Relaxed crystal structures

CaZnOSe (P63mc), relaxed in r2SCAN:
{"group": "P6_3mc", "cell": {"a": 3.862, "c": 11.582}, "sites": [["Ca", "2b", "1/3", "2/3", 0], ["Zn", "2a", 0, 0, 0.2161], ["O", "2a", 0, 0, 0.0522], ["Se", "2b", "1/3", "2/3", 0.3035]]}

CaZnTi2O6 (P42/nmc), relaxed in r2SCAN:
{"group": "P4_2/nmc", "origin": 2, "cell": {"a": 7.457, "c": 7.547}, "sites": [["Ca", "4d", 0.25, 0.25, 0.2232], ["Zn", "2a", 0.75, 0.25, 0.75], ["Zn", "2b", 0.75, 0.25, 0.25], ["Ti", "8e", 0, 0, 0], ["O", "8g", 0.25, 0.0593, 0.9656], ["O", "8g", 0.25, 0.5477, 0.5748], ["O", "8f", 0.4424, 0.5576, 0.25]]}

Ca2ZnWN4 (I-4), relaxed in r2SCAN:
{"group": "I-4", "cell": {"a": 5.196, "c": 8.874}, "sites": [["W", "2a", 0, 0, 0], ["Zn", "2c", 0, 0.5, 0.25], ["Ca", "2b", 0, 0, 0.5], ["Ca", "2d", 0, 0.5, 0.75], ["N", "8g", 0.185, 0.2342, 0.1182]]}

Ca2ZnMoN4 (I-4), relaxed in r2SCAN:
{"group": "I-4", "cell": {"a": 5.201, "c": 8.796}, "sites": [["Mo", "2a", 0, 0, 0], ["Zn", "2c", 0, 0.5, 0.25], ["Ca", "2b", 0, 0, 0.5], ["Ca", "2d", 0, 0.5, 0.75], ["N", "8g", 0.1844, 0.2338, 0.1183]]}

CaZnF4 (I41/a), relaxed in r2SCAN:
{"group": "I4_1/a", "origin": 2, "cell": {"a": 5.257, "c": 10.986}, "sites": [["Zn", "4a", 0, 0.25, 0.125], ["Ca", "4b", 0, 0.25, 0.625], ["F", "16f", 0.1794, 0.9904, 0.2143]]}

Ca4Hg3Zn4F18 (P-1), relaxed in r2SCAN:
{"group": "P-1", "cell": {"a": 5.327, "b": 5.198, "c": 15.132, "alpha": 85.66, "beta": 95.43, "gamma": 89.31}, "sites": [["Zn", "2i", 0.0247, 0.2375, 0.0869], ["Zn", "2i", 0.5329, 0.1946, 0.2888], ["Ca", "2i", 0.5175, 0.729, 0.0936], ["Ca", "2i", 0.0669, 0.6615, 0.268], ["Hg", "1b", 0, 0, 0.5], ["Hg", "2i", 0.6545, 0.7087, 0.4329], ["F", "2i", 0.2606, 0.4306, 0.0216], ["F", "2i", 0.7393, 0.0615, 0.0311], ["F", "2i", 0.1863, 0.9326, 0.1499], ["F", "2i", 0.847, 0.4652, 0.1554], ["F", "2i", 0.3523, 0.4317, 0.1989], ["F", "2i", 0.6972, 0.909, 0.2326], ["F", "2i", 0.2855, -0.031, 0.3381], ["F", "2i", 0.8306, 0.357, 0.3397], ["F", "2i", 0.361, 0.4574, 0.3786]]}

K4CaZnTe4 (I222), relaxed in r2SCAN:
{"group": "I222", "cell": {"a": 7.647, "b": 14.159, "c": 7.203}, "sites": [["Zn", "2a", 0, 0, 0], ["Ca", "2c", 0, 0, 0.5], ["Te", "8k", 0.2053, 0.1102, 0.2218], ["K", "8k", 0.1658, 0.3566, 0.2586]]}

Cs2CaZn2Te4 (Ibam), relaxed in r2SCAN:
{"group": "Ibam", "cell": {"a": 6.54, "b": 13.816, "c": 15.662}, "sites": [["Ca", "4a", 0, 0, 0.25], ["Zn", "8g", 0, 0.2574, 0.25], ["Te", "16k", 0.2416, 0.146, 0.1478], ["Cs", "8j", 0.2323, 0.3737, 0]]}

K4CaZnSe4 (I222), relaxed in r2SCAN:
{"group": "I222", "cell": {"a": 7.248, "b": 13.147, "c": 6.76}, "sites": [["Zn", "2a", 0, 0, 0], ["Ca", "2c", 0, 0, 0.5], ["Se", "8k", 0.2025, 0.1072, 0.2212], ["K", "8k", 0.1553, 0.3542, 0.2617]]}

Ca6Hg2Zn6F25 (P-1), relaxed in r2SCAN:
{"group": "P-1", "cell": {"a": 7.52, "b": 7.285, "c": 21.79, "alpha": 92.87, "beta": 95.53, "gamma": 89.63}, "sites": [["Zn", "2i", 0.143, 0.6355, 0.06], ["Zn", "2i", 0.6426, 0.1306, 0.0601], ["Zn", "2i", 0.923, 0.9105, 0.195], ["Zn", "2i", 0.4287, 0.4048, 0.1924], ["Zn", "2i", 0.1846, 0.1471, 0.329], ["Zn", "2i", 0.7063, 0.6677, 0.3156], ["Ca", "2i", 0.1424, 0.1342, 0.0637], ["Ca", "2i", 0.6414, 0.6363, 0.0653], ["Ca", "2i", 0.923, 0.3941, 0.1889], ["Ca", "2i", 0.4199, 0.9031, 0.1921], ["Ca", "2i", 0.7104, 0.1591, 0.3182], ["Ca", "2i", 0.2167, 0.6484, 0.3112], ["Hg", "2i", 0.985, 0.4953, 0.4275], ["Hg", "2i", 0.9929, 0.8505, 0.4642], ["F", "2i", 0.9053, 0.6677, 0.0198], ["F", "2i", 0.4075, 0.1605, 0.017], ["F", "2i", 0.8516, 0.0963, 0.0162], ["F", "2i", 0.3526, 0.5889, 0.0175], ["F", "2i", 0.1012, 0.4237, 0.1062], ["F", "2i", 0.6075, 0.9268, 0.1106], ["F", "2i", 0.1969, 0.8587, 0.1087], ["F", "2i", 0.6893, 0.3571, 0.1085], ["F", "2i", 0.9461, 0.1076, 0.1411], ["F", "2i", 0.4522, 0.6148, 0.1447], ["F", "2i", 0.3623, 0.1767, 0.1478], ["F", "2i", 0.8609, 0.6774, 0.1507], ["F", "2i", 0.1557, 0.8427, 0.2329], ["F", "2i", 0.6581, 0.3415, 0.2333], ["F", "2i", 0.7113, 0.9199, 0.2407], ["F", "2i", 0.2109, 0.4333, 0.2317], ["F", "2i", 0.9771, 0.1601, 0.2649], ["F", "2i", 0.4749, 0.6741, 0.269], ["F", "2i", 0.4089, 0.1017, 0.2857], ["F", "2i", 0.9237, 0.5959, 0.2807], ["F", "2i", 1.1979, -0.0892, 0.3664], ["F", "2i", 0.6729, 0.449, 0.3594], ["F", "2i", 0.2543, 0.3907, 0.3615], ["F", "2i", 0.7276, 0.8864, 0.3669], ["F", "2i", 0.9642, 0.2023, 0.3858]]}

K2CaZn2Te4 (C2/m), relaxed in r2SCANh:
{"group": "C2/m", "cell": {"a": 16.79, "b": 4.406, "c": 8.502, "beta": 109.93}, "sites": [["Ca", "2a", 0, 0, 0], ["Zn", "4i", 0.3283, 0, 0.0217], ["Te", "4i", 0.2083, 0, 0.1796], ["Te", "4i", 0.4787, 0, 0.2439], ["K", "4i", 0.876, 0, 0.4499]]}

Ca2Hg3Zn2F10 (P-1), relaxed in r2SCAN:
{"group": "P-1", "cell": {"a": 5.35, "b": 5.207, "c": 9.729, "alpha": 99.47, "beta": 82.87, "gamma": 89.62}, "sites": [["Zn", "2i", 0.1546, 0.0482, 0.169], ["Ca", "2i", 0.7225, 0.503, 0.1289], ["Hg", "1f", 0.5, 0, 0.5], ["Hg", "2i", 0.2068, 0.6513, 0.3924], ["F", "2i", 0.0716, 0.2512, 0.0279], ["F", "2i", 0.3749, 0.7319, 0.0862], ["F", "2i", 0.8919, 0.8497, 0.2556], ["F", "2i", 0.4397, 0.246, 0.2316], ["F", "2i", 0.9424, 0.3632, 0.3067]]}
